Relaxed crystal structures

Cs3MnI5 (I4/mcm), relaxed in r2SCAN+rVV10:
{"group": "I4/mcm", "cell": {"a": 10.04, "c": 16.46}, "sites": [["Cs", "4a", 0, 0, 0.25], ["Cs", "8h", 0.1517, 0.6517, 0], ["Mn", "4b", 0, 0.5, 0.25], ["I", "4c", 0, 0, 0], ["I", "16l", 0.1515, 0.6515, 0.3473]]}

CsMnP (P4/nmm), relaxed in r2SCAN+rVV10:
{"group": "P4/nmm", "origin": 2, "cell": {"a": 4.221, "c": 8.86}, "sites": [["Mn", "2a", 0.75, 0.25, 0], ["P", "2c", 0.25, 0.25, 0.1481], ["Cs", "2c", 0.25, 0.25, 0.6517]]}

CsMnAs (P4/nmm), relaxed in r2SCAN+rVV10:
{"group": "P4/nmm", "origin": 2, "cell": {"a": 4.389, "c": 8.781}, "sites": [["Mn", "2a", 0.75, 0.25, 0], ["As", "2c", 0.25, 0.25, 0.1587], ["Cs", "2c", 0.25, 0.25, 0.6464]]}

Cs2Mn3S4 (Ibam), relaxed in r2SCAN+rVV10:
{"group": "Ibam", "cell": {"a": 5.801, "b": 11.365, "c": 14.069}, "sites": [["Cs", "8j", 0.2343, 0.1202, 0], ["Mn", "4b", 0.5, 0, 0.25], ["Mn", "8g", 0, 0.2378, 0.25], ["S", "16k", 0.2265, 0.3672, 0.1544]]}

CsMn2P2 (I4/mmm), relaxed in r2SCAN+rVV10:
{"group": "I4/mmm", "cell": {"a": 4.148, "c": 13.744}, "sites": [["Cs", "2a", 0, 0, 0], ["Mn", "4d", 0, 0.5, 0.25], ["P", "4e", 0, 0, 0.3339]]}

CsMn2NS (I4mm), relaxed in r2SCAN+rVV10:
{"group": "I4mm", "cell": {"a": 3.808, "c": 13.741}, "sites": [["Cs", "2a", 0, 0, 0], ["Mn", "4b", 0, 0.5, 0.2738], ["N", "2a", 0, 0, 0.3285], ["S", "2a", 0, 0, 0.6633]]}

CsMn4P3 (P4/mmm), relaxed in r2SCAN+rVV10:
{"group": "P4/mmm", "cell": {"a": 4.068, "c": 10.154}, "sites": [["Cs", "1a", 0, 0, 0], ["Mn", "4i", 0, 0.5, 0.3567], ["P", "1b", 0, 0, 0.5], ["P", "2h", 0.5, 0.5, 0.2308]]}

CsMn2PO (Cmcm), relaxed in r2SCAN+rVV10:
{"group": "Cmcm", "cell": {"a": 5.533, "b": 14.451, "c": 5.467}, "sites": [["Cs", "4c", 0, 0.7497, 0.25], ["Mn", "8e", 0.2551, 0, 0], ["P", "4c", 0, 0.1009, 0.25], ["O", "4c", 0, 0.4482, 0.25]]}

CsMnN2 (Fd-3m), relaxed in r2SCAN+rVV10:
{"group": "Fd-3m", "origin": 2, "cell": {"a": 8.028}, "sites": [["Mn", "8a", 0.125, 0.125, 0.125], ["Cs", "8b", 0.375, 0.375, 0.375], ["N", "16c", 0, 0, 0]]}

Cs2NaMn3P3 (P4/nmm), relaxed in r2SCAN+rVV10:
{"group": "P4/nmm", "origin": 2, "cell": {"a": 4.154, "c": 24.724}, "sites": [["Mn", "2a", 0.75, 0.25, 0], ["Mn", "4f", 0.75, 0.25, 0.3648], ["P", "2c", 0.25, 0.25, 0.0539], ["Cs", "2c", 0.25, 0.25, 0.2382], ["P", "2c", 0.25, 0.25, 0.4194], ["Na", "2c", 0.25, 0.25, 0.538], ["P", "2c", 0.25, 0.25, 0.689], ["Cs", "2c", 0.25, 0.25, 0.8733]]}
